Relaxed point defects in LiNbO3 (R-3)

Each is one defect in a periodic cell, named by the atoms that it adds and removes. Nearby atoms may have rearranged, and its site needn't be the most stable one. Unless it was free, the lattice is the bulk crystal's, which may come from another functional.

He in place of one Li atom (HeLi15Nb16O48, charge +3, atomic moments summing to 1.7 μB), loosely relaxed in r2SCAN:
80
Lattice="-5.209 -9.0223 0 -10.4181 0 0 -5.209 -3.0074 -9.4789" pbc="T T T"
Nb -7.971 -4.779 -9.404
He -5.251 -3.017 -9.417
Nb -15.694 -8.965 -9.085
Nb -10.414 -9.042 -9.051
Nb -13.083 -4.441 -9.09
O -14.587 -10.409 -8.408
O -6.832 -5.872 -8.37
O -9.538 -4.683 -8.368
O -12.184 -9.324 -8.297
O -17.356 -9.16 -8.261
O -14.927 -7.423 -8.324
O -9.785 -7.406 -8.306
O -12.044 -5.896 -8.308
O -14.747 -4.801 -8.317
O -12.359 -2.893 -8.272
O -9.321 -10.299 -8.221
O -7.051 -2.973 -8.034
Li -10.45 -3.046 -7.461
Li -13.037 -7.47 -7.357
Li -7.865 -7.525 -7.411
O -6.009 -2.805 -7.392
Li -13.446 -10.323 -6.855
Li -15.573 -5.932 -6.784
Li -18.325 -10.573 -6.708
Li -10.335 -6.016 -6.748
O -11.23 -4.314 -5.866
O -8.807 -3.012 -5.897
O -16.302 -10.582 -5.828
O -13.895 -8.815 -5.806
O -8.66 -8.776 -5.782
O -11.408 -7.756 -5.8
O -16.597 -7.54 -5.808
O -13.655 -6.147 -5.825
O -8.485 -6.032 -5.795
O -6.041 -4.372 -5.721
O -14.046 -3.2 -5.723
Nb -12.906 -4.589 -5.063
Nb -15.609 -9.009 -5.025
Nb -7.859 -4.389 -5.045
Nb -10.21 -8.765 -4.725
Nb -7.621 -7.367 -4.42
Nb -10.428 -2.94 -4.386
Nb -13.001 -7.553 -4.343
Nb -5.11 -3.281 -4.307
O -4.586 -1.484 -3.836
O -6.919 -3.124 -3.65
O -6.762 -8.852 -3.588
O -14.72 -7.72 -3.559
O -12.264 -5.944 -3.602
O -9.355 -4.336 -3.623
O -12.119 -3.203 -3.602
O -9.73 -1.375 -3.584
O -11.951 -8.911 -3.508
O -9.446 -7.554 -3.514
O -7.039 -5.844 -3.546
O -4.123 -4.545 -3.438
Li -2.412 -1.467 -2.845
Li -7.752 -1.507 -2.657
Li -5.174 -6.089 -2.551
Li -10.402 -5.871 -2.629
Li -7.812 -4.427 -2.063
Li -15.597 -9 -2.028
Li -13.035 -4.624 -2.004
Li -10.556 -8.982 -1.714
O -8.853 -6.012 -1.196
O -11.48 -1.666 -1.176
O -13.691 -9.078 -1.058
O -6.094 -7.277 -1.071
O -11.119 -4.608 -1.073
O -6.009 -4.608 -1.069
O -3.59 -2.946 -1.143
O -8.697 -2.767 -1.126
O -6.261 -1.589 -1.074
O -8.443 -9.072 -0.972
O -11.32 -7.294 -1.043
O -14.093 -6.114 -1.035
Nb -7.87 -7.333 -0.395
Nb -10.387 -2.994 -0.323
Nb -13.032 -7.489 -0.245
Nb -5.422 -3.053 -0.242

He in place of one Li atom (HeLi15Nb16O48, atomic moments summing to 0.9 μB), loosely relaxed in r2SCAN:
80
Lattice="-5.209 -9.0223 0 -10.4181 0 0 -5.209 -3.0074 -9.4789" pbc="T T T"
Nb -15.666 -9.017 -9.167
Nb -13.083 -4.591 -9.161
Nb -7.849 -4.511 -9.16
Nb -10.576 -8.975 -8.963
He -4.989 -2.766 -8.656
O -14.726 -10.48 -8.414
O -17.404 -9.309 -8.411
O -12.384 -9.094 -8.411
O -9.742 -7.364 -8.362
O -11.992 -5.903 -8.36
O -6.832 -5.906 -8.356
O -9.584 -4.699 -8.393
O -7.344 -2.891 -8.354
O -15.003 -7.496 -8.317
O -14.716 -4.922 -8.31
O -12.529 -2.89 -8.349
Li -13.133 -7.483 -7.418
Li -7.813 -7.501 -7.392
Li -10.339 -3.04 -7.387
O -9.997 -9.851 -7.321
Li -13.068 -10.564 -6.804
Li -10.38 -5.986 -6.816
Li -18.155 -10.562 -6.701
Li -15.607 -5.932 -6.744
O -13.852 -8.823 -5.863
O -11.331 -7.614 -5.902
O -13.634 -6.131 -5.862
O -11.255 -4.295 -5.874
O -11.342 -10.664 -5.8
O -16.273 -10.57 -5.823
O -8.42 -8.78 -5.835
O -16.541 -7.546 -5.774
O -8.459 -6.085 -5.837
O -6.042 -4.388 -5.782
O -13.985 -3.148 -5.816
O -8.823 -3.115 -5.848
Nb -10.26 -9.059 -5.32
Nb -12.953 -4.548 -5.067
Nb -15.558 -8.981 -5.033
Nb -7.787 -4.507 -5.042
Nb -12.9 -7.574 -4.421
Nb -7.753 -7.516 -4.353
Nb -5.14 -3.096 -4.431
Nb -10.376 -2.983 -4.388
O -4.423 -1.418 -3.811
O -11.884 -9.007 -3.738
O -9.522 -7.747 -3.722
O -14.605 -7.729 -3.573
O -12.262 -5.953 -3.617
O -9.367 -4.393 -3.598
O -4.129 -4.44 -3.556
O -12.097 -3.201 -3.598
O -6.871 -3.176 -3.61
O -9.668 -1.416 -3.593
O -6.691 -8.873 -3.537
O -7.116 -5.896 -3.547
Li -10.385 -6.051 -2.751
Li -7.746 -1.519 -2.74
Li -2.59 -1.457 -2.745
Li -5.215 -6.011 -2.594
Li -10.38 -9.092 -2.266
Li -12.939 -4.352 -2.117
Li -15.607 -9.037 -2.022
Li -7.837 -4.55 -2.037
O -11.324 -7.376 -1.28
O -8.523 -9.133 -1.212
O -8.948 -6.153 -1.158
O -3.504 -2.811 -1.16
O -13.748 -9.191 -1.136
O -11.179 -4.601 -1.101
O -5.963 -4.616 -1.061
O -8.729 -2.87 -1.115
O -11.443 -1.593 -1.095
O -6.26 -1.61 -1.139
O -6.119 -7.354 -0.956
O -14.21 -6.327 -0.791
Nb -12.916 -7.636 -0.394
Nb -7.906 -7.555 -0.35
Nb -5.224 -3.006 -0.366
Nb -10.464 -3.014 -0.311

He in place of one Li atom (HeLi15Nb16O48, charge +2, atomic moments summing to 0.8 μB), loosely relaxed in r2SCAN:
80
Lattice="-5.209 -9.0223 0 -10.4181 0 0 -5.209 -3.0074 -9.4789" pbc="T T T"
Nb -10.707 -8.805 -9.318
Nb -7.76 -4.543 -9.16
Nb -15.657 -9.044 -9.146
Nb -13.115 -4.593 -9.13
He -10.081 -11.613 -8.592
O -14.702 -10.512 -8.414
O -17.401 -9.324 -8.386
O -12.326 -9.175 -8.418
O -9.77 -7.483 -8.359
O -11.987 -5.905 -8.354
O -9.546 -4.72 -8.367
O -7.285 -2.914 -8.393
O -14.968 -7.514 -8.328
O -6.799 -5.947 -8.345
O -14.744 -4.907 -8.305
O -12.515 -2.906 -8.315
Li -7.849 -7.561 -7.446
Li -13.1 -7.499 -7.387
Li -10.378 -3.064 -7.394
O -10.438 -10.005 -6.96
Li -13.266 -10.525 -6.947
Li -10.37 -6.015 -6.768
Li -15.603 -5.925 -6.748
Li -18.042 -10.562 -6.626
O -11.305 -10.565 -6.096
O -13.831 -8.834 -5.851
O -8.433 -6.06 -5.858
O -11.228 -4.313 -5.886
O -8.825 -3.085 -5.881
O -16.252 -10.588 -5.83
O -8.488 -8.786 -5.838
O -16.535 -7.568 -5.807
O -11.356 -7.597 -5.844
O -13.654 -6.12 -5.839
O -6.008 -4.319 -5.795
O -13.976 -3.138 -5.755
Nb -10.242 -8.919 -5.076
Nb -12.902 -4.555 -5.076
Nb -7.781 -4.453 -5.086
Nb -15.54 -9.004 -5.042
Nb -12.938 -7.543 -4.391
Nb -7.666 -7.464 -4.409
Nb -5.105 -3.178 -4.364
Nb -10.359 -2.973 -4.38
O -4.495 -1.441 -3.795
O -11.9 -8.944 -3.655
O -9.474 -7.689 -3.694
O -6.886 -3.121 -3.669
O -6.702 -8.877 -3.585
O -14.648 -7.724 -3.571
O -12.273 -5.93 -3.598
O -7.049 -5.875 -3.591
O -9.326 -4.386 -3.622
O -12.082 -3.209 -3.603
O -9.668 -1.407 -3.585
O -4.137 -4.482 -3.479
Li -5.189 -6.127 -2.814
Li -2.578 -1.449 -2.759
Li -10.383 -6.03 -2.713
Li -7.744 -1.498 -2.726
Li -10.426 -9.089 -2.137
Li -7.9 -4.526 -2.09
Li -12.904 -4.371 -2.111
Li -15.601 -9.049 -2.025
O -11.315 -7.393 -1.25
O -8.545 -9.19 -1.225
O -8.94 -6.167 -1.151
O -13.741 -9.213 -1.107
O -6.179 -7.355 -1.106
O -11.157 -4.639 -1.102
O -6.015 -4.522 -1.127
O -8.703 -2.881 -1.099
O -3.488 -2.846 -1.133
O -11.436 -1.631 -1.087
O -6.225 -1.574 -1.13
O -14.222 -6.378 -0.776
Nb -12.899 -7.664 -0.36
Nb -7.929 -7.613 -0.401
Nb -10.433 -3.066 -0.318
Nb -5.176 -2.863 -0.29

He in place of one Li atom (HeLi37Nb38O114, charge -1), loosely relaxed in r2SCAN:
190
Lattice="-5.209 12.0298 -4.7394 7.8136 10.526 4.7394 13.0226 -1.5037 -4.7394" pbc="T T T"
O 8.775 8.651 -8.346
O 5.705 10.629 -8.345
O 8.955 12.298 -8.346
He 7.811 10.526 -7.528
Li 7.816 7.584 -6.797
Li 5.273 11.996 -6.803
Li 10.36 11.993 -6.802
O 9.536 4.706 -5.858
O 6.777 5.921 -5.852
O 11.991 5.92 -5.853
O 1.735 9.209 -5.853
O 1.911 11.942 -5.858
O 12.318 11.932 -5.852
O 4.343 13.724 -5.852
O 11.99 14.927 -5.858
O 9.711 16.447 -5.853
O 4.505 7.426 -5.835
O 9.727 7.443 -5.839
O 6.938 9.14 -5.769
O 12.15 9.21 -5.835
O 4.184 10.407 -5.84
O 9.449 10.46 -5.77
O 7.05 11.977 -5.769
O 9.526 13.726 -5.84
O 6.782 14.939 -5.835
Nb 7.811 4.526 -5.078
Nb 13.019 4.514 -5.079
Nb 0.003 9.022 -5.079
Nb 2.618 13.526 -5.079
Nb 13.009 13.524 -5.078
Nb 10.415 18.04 -5.079
Nb 5.212 9.016 -5.042
Nb 10.419 9.029 -5.042
Nb 7.806 13.533 -5.042
Nb 13.017 1.511 -4.407
Nb 5.202 6.012 -4.392
Nb 10.413 6.022 -4.394
Nb -2.596 10.526 -4.406
Nb 2.612 10.523 -4.394
Nb 7.813 10.525 -4.418
Nb 13.026 10.522 -4.392
Nb 5.209 15.042 -4.392
Nb 10.411 15.03 -4.394
Nb 13.016 19.539 -4.406
O 8.805 0.128 -3.61
O 11.302 1.307 -3.608
O 8.509 3.104 -3.617
O 13.704 3.118 -3.627
O 6.234 4.611 -3.616
O 11.443 4.617 -3.619
O 3.475 5.813 -3.611
O 8.688 5.831 -3.612
O 13.902 5.833 -3.616
O 0.703 7.598 -3.615
O 5.886 7.583 -3.575
O 11.116 7.595 -3.588
O -1.549 9.127 -3.626
O 3.622 9.129 -3.587
O 8.843 9.136 -3.592
O 14.062 9.126 -3.611
O 0.88 10.336 -3.62
O 6.093 10.328 -3.593
O 11.323 10.329 -3.575
O -1.916 12.113 -3.608
O 3.309 12.113 -3.613
O 8.501 12.113 -3.593
O 13.724 12.116 -3.616
O 1.038 13.633 -3.617
O 11.44 13.632 -3.612
O 6.228 13.665 -3.574
O 3.48 14.849 -3.616
O 13.891 14.84 -3.617
O -1.689 14.865 -3.611
O 8.698 14.853 -3.588
O 5.9 16.637 -3.611
O 11.115 16.623 -3.62
O 16.321 16.584 -3.609
O 8.831 18.146 -3.616
O 14.05 18.157 -3.608
O 11.28 19.332 -3.627
Li 5.209 3.007 -2.685
Li 10.422 3.001 -2.686
Li 15.614 2.998 -2.687
Li -2.607 7.532 -2.686
Li 2.604 7.515 -2.684
Li 7.811 7.527 -2.684
Li 13.023 7.52 -2.684
Li -0.009 12.027 -2.687
Li 5.216 12.026 -2.685
Li 10.41 12.024 -2.685
Li 15.625 12.03 -2.685
Li 2.603 16.539 -2.685
Li 7.809 16.541 -2.684
Li 13.024 16.548 -2.686
Li 10.43 21.045 -2.686
Li 5.212 0.007 -2.042
Li 2.603 4.513 -2.047
Li 7.813 4.515 -2.049
Li 13.017 4.507 -2.047
Li -0.002 9.028 -2.047
Li 5.207 9.023 -2.034
Li 10.415 9.021 -2.034
Li 15.624 9.02 -2.048
Li 2.607 13.53 -2.049
Li 7.814 13.532 -2.034
Li 13.017 13.532 -2.049
Li 18.222 13.532 -2.042
Li 0.004 18.037 -2.042
Li 5.21 18.044 -2.047
Li 10.422 18.042 -2.047
O 1.575 2.902 -1.162
O 17.532 8.936 -1.161
O 4.329 19.738 -1.16
O 4.335 1.705 -1.11
O 6.803 2.895 -1.128
O -0.701 4.435 -1.133
O 4.519 4.432 -1.126
O 9.718 4.433 -1.121
O 1.722 6.21 -1.122
O 6.934 6.207 -1.112
O 12.141 6.203 -1.119
O 17.344 6.198 -1.133
O 4.181 7.412 -1.113
O 9.387 7.417 -1.109
O 14.593 7.408 -1.122
O 1.905 8.938 -1.119
O 7.112 8.938 -1.107
O 12.324 8.938 -1.112
O 4.333 10.715 -1.109
O 9.537 10.713 -1.107
O 14.736 10.72 -1.126
O 1.583 11.921 -1.121
O 6.787 11.925 -1.108
O 11.99 11.924 -1.113
O 17.189 11.924 -1.111
O 4.512 13.445 -1.112
O 9.716 13.444 -1.109
O 14.925 13.466 -1.128
O 1.71 15.215 -1.128
O 6.932 15.227 -1.112
O 12.136 15.222 -1.12
O 4.182 16.425 -1.126
O 9.391 16.435 -1.119
O 1.913 17.948 -1.11
O 7.12 17.958 -1.122
O 6.794 20.943 -1.133
Nb 2.595 1.528 -0.331
Nb 5.209 6.013 -0.33
Nb 10.418 6.015 -0.335
Nb 2.604 10.524 -0.335
Nb 7.812 10.526 -0.328
Nb 13.022 10.527 -0.331
Nb 18.212 10.506 -0.331
Nb 5.206 15.037 -0.331
Nb 10.416 15.037 -0.335
Nb 2.628 19.544 -0.33
Nb 5.225 3.002 0.336
Nb 2.602 7.514 0.34
Nb 7.812 7.518 0.347
Nb 13.024 7.518 0.34
Nb 5.208 12.029 0.347
Nb 10.416 12.029 0.347
Nb 15.62 12.047 0.336
Nb 2.591 16.528 0.337
Nb 7.81 16.543 0.34
O 5.917 4.602 1.117
O 3.629 6.117 1.126
O 8.837 6.119 1.126
O 6.09 7.331 1.134
O 11.298 7.331 1.121
O 3.302 9.103 1.12
O 8.507 9.108 1.13
O 13.722 9.106 1.126
O 6.237 10.632 1.131
O 11.44 10.631 1.134
O 3.483 11.841 1.125
O 8.691 11.837 1.13
O 13.889 11.846 1.117
O 5.907 13.614 1.133
O 11.116 13.616 1.125
O 3.63 15.129 1.118
O 8.836 15.143 1.121
O 6.086 16.354 1.126
Li 5.21 9.022 2.054
Li 10.415 9.024 2.054
Li 7.811 13.531 2.054
Li 7.81 10.527 2.713
O 6.798 8.922 3.645
O 9.708 10.45 3.645
O 6.93 12.205 3.645

He in place of one Li atom (HeLi37Nb38O114, charge +1), relaxed in r2SCAN:
190
Lattice="-5.209 12.0298 -4.7394 7.8136 10.526 4.7394 13.0226 -1.5037 -4.7394" pbc="T T T"
He 8.098 10.864 -8.662
O 5.693 10.638 -8.394
O 8.737 8.637 -8.327
O 7.994 12.575 -7.07
Li 5.037 12.036 -6.92
Li 7.808 7.572 -6.8
Li 10.532 12.009 -6.643
O 6.985 11.995 -6.175
O 6.754 5.932 -5.868
O 11.996 5.894 -5.876
O 4.491 7.447 -5.85
O 9.737 7.421 -5.862
O 1.73 9.209 -5.884
O 6.939 9.168 -5.863
O 12.188 9.199 -5.9
O 4.161 10.43 -5.902
O 9.46 10.39 -5.851
O 1.903 11.957 -5.881
O 4.315 13.73 -5.901
O 9.758 13.812 -5.859
O 6.823 14.966 -5.888
O 9.735 16.461 -5.865
O 9.508 4.705 -5.848
O 12.351 11.94 -5.847
O 12.08 14.982 -5.81
Nb 7.939 13.59 -5.235
Nb 7.763 4.527 -5.087
Nb 0.01 9.01 -5.1
Nb 10.498 8.991 -5.093
Nb 5.197 9.057 -5.101
Nb 2.608 13.538 -5.089
Nb 13.064 13.539 -5.071
Nb 10.407 18.05 -5.096
Nb 13.027 4.567 -5.037
Nb 7.871 10.421 -4.514
Nb 12.766 1.615 -4.351
Nb 10.367 6.008 -4.402
Nb 5.183 6.055 -4.406
Nb -2.65 10.424 -4.419
Nb 2.597 10.537 -4.434
Nb 13.06 10.531 -4.404
Nb 5.243 14.983 -4.43
Nb 10.486 15.044 -4.369
Nb 13.005 19.524 -4.419
O 8.512 12.111 -3.864
O 8.724 0.08 -3.679
O 11.044 1.396 -3.655
O 6.111 10.396 -3.73
O 6.279 13.566 -3.741
O 8.696 14.832 -3.71
O 8.446 3.1 -3.627
O 13.661 3.093 -3.569
O 6.205 4.64 -3.63
O 11.418 4.636 -3.617
O 3.466 5.83 -3.608
O 8.656 5.834 -3.611
O 13.891 5.819 -3.634
O 0.716 7.594 -3.63
O 5.886 7.628 -3.61
O 11.112 7.595 -3.627
O -1.549 9.104 -3.618
O 8.835 9.117 -3.601
O 14.069 9.108 -3.643
O 3.643 9.16 -3.634
O 0.883 10.332 -3.638
O 11.332 10.312 -3.635
O -2.034 12.121 -3.592
O 3.299 12.121 -3.645
O 13.756 12.101 -3.616
O 1.028 13.636 -3.632
O 11.488 13.639 -3.584
O -1.696 14.745 -3.628
O 3.514 14.822 -3.635
O 13.937 14.814 -3.613
O 5.909 16.586 -3.64
O 16.335 16.568 -3.617
O 11.138 16.663 -3.615
O 8.828 18.143 -3.633
O 14.044 18.134 -3.623
O 11.275 19.348 -3.64
Li 5.252 12.007 -2.766
Li 5.2 3.007 -2.723
Li 10.279 3.048 -2.691
Li 15.62 3.023 -2.659
Li -2.614 7.498 -2.692
Li 7.79 7.513 -2.676
Li 13.006 7.53 -2.685
Li 2.605 7.563 -2.729
Li 0.036 12.017 -2.671
Li 10.432 12.014 -2.722
Li 15.637 12.002 -2.713
Li 2.64 16.518 -2.682
Li 7.814 16.529 -2.71
Li 13.035 16.542 -2.697
Li 10.389 21.02 -2.739
Li 7.786 13.506 -2.162
Li 5.255 -0.048 -2.124
Li 7.79 4.519 -2.064
Li 2.706 4.673 -2.12
Li 0.019 9.004 -2.09
Li 5.217 9.012 -2.075
Li 15.576 8.997 -2.091
Li 2.64 13.519 -2.069
Li 13.005 13.531 -2.054
Li 18.147 13.516 -2.064
Li 5.218 18.014 -2.058
Li 10.426 18.037 -2.076
Li 13.015 4.542 -2.027
Li 10.409 8.995 -2.047
Li 0.013 18.055 -2.025
O 4.385 1.669 -1.225
O 17.483 8.886 -1.218
O 4.334 10.687 -1.159
O 14.691 10.716 -1.166
O 6.79 11.899 -1.166
O 17.114 11.909 -1.174
O 4.544 13.432 -1.156
O 6.772 2.92 -1.11
O 4.499 4.425 -1.09
O 9.72 4.4 -1.146
O 1.707 6.169 -1.117
O 6.925 6.188 -1.125
O 12.127 6.189 -1.13
O 17.347 6.202 -1.142
O 4.165 7.395 -1.135
O 9.377 7.38 -1.121
O 14.571 7.404 -1.147
O 1.907 8.914 -1.142
O 7.111 8.917 -1.132
O 12.29 8.916 -1.141
O 9.522 10.717 -1.145
O 1.591 11.92 -1.146
O 11.964 11.92 -1.134
O 9.713 13.444 -1.145
O 14.883 13.472 -1.142
O 1.75 15.191 -1.135
O 6.95 15.215 -1.141
O 12.123 15.23 -1.115
O 4.198 16.406 -1.131
O 9.384 16.417 -1.123
O 1.917 17.924 -1.123
O 7.115 17.947 -1.125
O 4.323 19.704 -1.13
O 6.797 20.934 -1.123
O -0.769 4.403 -1.028
O 1.434 2.626 -0.655
Nb 2.611 10.514 -0.376
Nb 7.804 10.51 -0.356
Nb 12.987 10.506 -0.367
Nb 18.097 10.465 -0.389
Nb 5.236 15.014 -0.353
Nb 2.787 1.359 -0.346
Nb 5.216 6.029 -0.326
Nb 10.409 5.973 -0.342
Nb 10.409 15.02 -0.34
Nb 2.578 19.512 -0.329
Nb 5.244 3.039 0.346
Nb 2.62 7.516 0.322
Nb 7.832 7.505 0.337
Nb 13.003 7.501 0.324
Nb 5.21 12.012 0.296
Nb 10.398 12.022 0.32
Nb 15.565 12.053 0.298
Nb 2.639 16.501 0.335
Nb 7.82 16.534 0.336
O 3.628 6.125 1.125
O 8.839 6.095 1.12
O 6.091 7.319 1.112
O 11.289 7.3 1.119
O 3.308 9.094 1.097
O 8.516 9.094 1.111
O 13.688 9.105 1.099
O 6.236 10.623 1.098
O 11.411 10.621 1.104
O 3.486 11.821 1.074
O 8.677 11.836 1.119
O 13.852 11.844 1.085
O 5.917 13.586 1.109
O 11.062 13.612 1.148
O 3.659 15.1 1.116
O 8.823 15.128 1.143
O 6.098 16.325 1.12
O 5.91 4.6 1.156
Li 5.195 9.021 2.042
Li 10.415 9.006 2.036
Li 7.752 13.491 1.969
Li 7.82 10.517 2.713
O 6.797 8.91 3.632
O 9.736 10.367 3.616
O 6.865 12.205 3.72

He in place of one Li atom (HeLi15Nb16O48, charge +3, atomic moments summing to 1.7 μB), loosely relaxed in HSE06:
80
Lattice="-5.209 -9.0223 0 -10.4181 0 0 -5.209 -3.0074 -9.4789" pbc="T T T"
Nb -7.968 -4.781 -9.423
He -5.254 -3.014 -9.447
Nb -15.698 -8.96 -9.104
Nb -10.405 -9.027 -9.076
Nb -13.092 -4.443 -9.11
O -14.579 -10.381 -8.421
O -6.829 -5.855 -8.386
O -9.534 -4.69 -8.389
O -12.171 -9.331 -8.315
O -17.344 -9.166 -8.271
O -14.944 -7.424 -8.336
O -9.798 -7.404 -8.311
O -12.047 -5.878 -8.321
O -14.74 -4.812 -8.333
O -12.388 -2.897 -8.281
O -9.317 -10.27 -8.234
O -7.005 -2.974 -7.988
Li -10.459 -3.052 -7.477
Li -13.047 -7.462 -7.368
Li -7.864 -7.524 -7.419
O -5.972 -2.776 -7.387
Li -13.488 -10.308 -6.846
Li -15.569 -5.936 -6.776
Li -18.333 -10.574 -6.696
Li -10.329 -6.016 -6.737
O -11.237 -4.307 -5.859
O -8.803 -3.033 -5.88
O -16.281 -10.573 -5.825
O -13.91 -8.805 -5.8
O -8.674 -8.763 -5.767
O -11.416 -7.77 -5.791
O -16.602 -7.555 -5.795
O -13.625 -6.143 -5.819
O -8.472 -6.032 -5.778
O -6.043 -4.393 -5.687
O -14.046 -3.228 -5.699
Nb -15.611 -9.006 -5.006
Nb -12.895 -4.591 -5.041
Nb -7.855 -4.398 -5.017
Nb -10.225 -8.766 -4.722
Nb -13.003 -7.559 -4.358
Nb -7.627 -7.377 -4.43
Nb -10.418 -2.945 -4.411
Nb -5.11 -3.311 -4.309
O -4.634 -1.496 -3.904
O -6.758 -8.846 -3.593
O -14.707 -7.734 -3.569
O -12.275 -5.956 -3.608
O -9.352 -4.325 -3.63
O -12.092 -3.215 -3.617
O -6.912 -3.152 -3.638
O -9.744 -1.383 -3.596
O -11.956 -8.896 -3.514
O -9.442 -7.572 -3.516
O -7.065 -5.862 -3.547
O -4.107 -4.552 -3.438
Li -2.388 -1.478 -2.879
Li -7.746 -1.513 -2.669
Li -5.174 -6.097 -2.565
Li -10.406 -5.87 -2.642
Li -7.815 -4.419 -2.052
Li -15.598 -8.998 -2.033
Li -13.031 -4.631 -1.996
Li -10.577 -8.975 -1.691
O -8.86 -6.013 -1.196
O -11.485 -1.688 -1.179
O -6.101 -7.247 -1.07
O -11.104 -4.608 -1.069
O -6 -4.591 -1.054
O -3.599 -2.938 -1.141
O -8.716 -2.752 -1.12
O -6.267 -1.594 -1.06
O -13.679 -9.066 -1.047
O -11.336 -7.287 -1.027
O -14.097 -6.123 -1.03
O -8.403 -9.059 -0.92
Nb -7.869 -7.304 -0.385
Nb -10.395 -2.994 -0.312
Nb -13.038 -7.479 -0.229
Nb -5.418 -3.046 -0.221

He in place of one Li atom (HeLi15Nb16O48, charge +2, atomic moments summing to 0.8 μB), loosely relaxed in HSE06:
80
Lattice="-5.209 -9.0223 0 -10.4181 0 0 -5.209 -3.0074 -9.4789" pbc="T T T"
Nb -10.728 -8.79 -9.347
Nb -15.655 -9.038 -9.169
Nb -7.762 -4.538 -9.185
Nb -13.12 -4.589 -9.15
He -10.076 -11.598 -8.546
O -14.698 -10.489 -8.42
O -17.387 -9.334 -8.406
O -12.329 -9.166 -8.445
O -9.795 -7.474 -8.382
O -11.986 -5.876 -8.365
O -6.799 -5.921 -8.354
O -9.532 -4.723 -8.375
O -7.312 -2.912 -8.41
O -14.987 -7.516 -8.34
O -14.728 -4.918 -8.308
O -12.531 -2.91 -8.326
Li -7.852 -7.558 -7.472
Li -13.102 -7.495 -7.407
Li -10.369 -3.063 -7.402
Li -13.282 -10.53 -6.939
O -10.449 -10.012 -6.897
Li -10.362 -6.018 -6.757
Li -15.596 -5.919 -6.738
Li -18.024 -10.576 -6.612
O -11.324 -10.529 -6.07
O -11.235 -4.303 -5.878
O -8.825 -3.105 -5.865
O -16.238 -10.587 -5.821
O -13.84 -8.823 -5.846
O -8.487 -8.775 -5.845
O -16.528 -7.58 -5.793
O -11.351 -7.618 -5.839
O -13.625 -6.121 -5.834
O -8.411 -6.057 -5.846
O -6.01 -4.316 -5.773
O -13.981 -3.168 -5.734
Nb -10.23 -8.917 -5.059
Nb -12.894 -4.563 -5.057
Nb -7.779 -4.46 -5.066
Nb -15.535 -9.007 -5.03
Nb -12.929 -7.551 -4.412
Nb -7.654 -7.47 -4.43
Nb -5.099 -3.202 -4.361
Nb -10.356 -2.978 -4.395
O -4.511 -1.459 -3.826
O -11.891 -8.925 -3.657
O -9.455 -7.699 -3.708
O -6.875 -3.144 -3.668
O -6.692 -8.864 -3.595
O -14.631 -7.74 -3.59
O -12.279 -5.944 -3.608
O -7.058 -5.884 -3.606
O -9.319 -4.374 -3.63
O -12.064 -3.226 -3.613
O -9.679 -1.414 -3.6
O -4.129 -4.497 -3.484
Li -5.185 -6.148 -2.834
Li -2.578 -1.448 -2.769
Li -10.381 -6.029 -2.724
Li -7.736 -1.5 -2.744
Li -10.427 -9.09 -2.123
Li -7.911 -4.518 -2.085
Li -12.905 -4.366 -2.097
Li -15.597 -9.048 -2.014
O -8.53 -9.18 -1.221
O -11.327 -7.384 -1.234
O -8.957 -6.185 -1.152
O -13.724 -9.206 -1.108
O -6.202 -7.334 -1.117
O -11.146 -4.628 -1.096
O -6.024 -4.501 -1.133
O -8.725 -2.862 -1.095
O -3.505 -2.829 -1.125
O -11.436 -1.645 -1.084
O -6.228 -1.58 -1.119
O -14.247 -6.412 -0.723
Nb -7.931 -7.604 -0.391
Nb -12.902 -7.665 -0.344
Nb -10.437 -3.063 -0.297
Nb -5.181 -2.855 -0.272

He in place of one Li atom (HeLi15Nb16O48, charge +1), loosely relaxed in HSE06:
80
Lattice="-5.209 -9.0223 0 -10.4181 0 0 -5.209 -3.0074 -9.4789" pbc="T T T"
Nb -15.683 -9.053 -9.174
Nb -13.093 -4.642 -9.167
Nb -7.815 -4.562 -9.184
Nb -10.698 -8.929 -9.075
He -4.942 -2.716 -8.504
O -14.736 -10.513 -8.426
O -17.392 -9.371 -8.393
O -12.411 -9.186 -8.375
O -11.989 -5.925 -8.358
O -6.816 -5.937 -8.363
O -9.565 -4.774 -8.398
O -12.501 -2.96 -8.351
O -7.368 -2.954 -8.38
O -15.015 -7.54 -8.333
O -9.772 -7.467 -8.333
O -14.712 -4.96 -8.32
Li -13.161 -7.496 -7.394
Li -7.835 -7.516 -7.43
Li -10.332 -3.082 -7.404
O -10.208 -9.935 -7.053
Li -13.149 -10.5 -6.87
Li -10.37 -5.979 -6.774
Li -15.609 -5.913 -6.732
Li -18.071 -10.522 -6.638
O -11.184 -10.52 -6.151
O -11.339 -7.554 -5.858
O -11.231 -4.278 -5.873
O -8.83 -3.074 -5.856
O -16.258 -10.53 -5.8
O -13.855 -8.785 -5.829
O -8.434 -8.684 -5.849
O -16.519 -7.522 -5.754
O -13.625 -6.103 -5.837
O -8.427 -6.018 -5.832
O -6.037 -4.315 -5.829
O -13.941 -3.15 -5.82
Nb -10.237 -8.934 -5.232
Nb -12.906 -4.537 -5.068
Nb -7.769 -4.435 -5.059
Nb -15.552 -8.956 -5.003
Nb -5.101 -3.091 -4.496
Nb -12.918 -7.536 -4.406
Nb -7.707 -7.44 -4.383
Nb -10.357 -2.946 -4.397
O -4.459 -1.394 -3.88
O -11.882 -8.948 -3.739
O -9.478 -7.694 -3.726
O -6.843 -3.077 -3.723
O -6.694 -8.814 -3.556
O -14.608 -7.701 -3.556
O -12.287 -5.918 -3.604
O -7.083 -5.83 -3.579
O -4.151 -4.399 -3.577
O -9.328 -4.331 -3.615
O -12.074 -3.192 -3.623
O -9.683 -1.389 -3.586
Li -7.74 -1.498 -2.773
Li -2.582 -1.421 -2.794
Li -10.39 -6.047 -2.741
Li -5.197 -6.033 -2.741
Li -10.407 -9.116 -2.23
Li -12.886 -4.336 -2.142
Li -15.609 -9.041 -1.987
Li -7.901 -4.587 -2.036
O -11.352 -7.393 -1.258
O -8.54 -9.198 -1.222
O -13.717 -9.252 -1.127
O -8.963 -6.205 -1.149
O -11.163 -4.637 -1.095
O -8.728 -2.913 -1.095
O -3.511 -2.874 -1.137
O -11.444 -1.652 -1.08
O -6.234 -1.676 -1.133
O -6.198 -7.379 -0.97
O -5.996 -4.657 -1
O -14.273 -6.476 -0.639
Nb -7.963 -7.628 -0.36
Nb -12.907 -7.716 -0.346
Nb -10.452 -3.066 -0.3
Nb -5.195 -2.993 -0.313
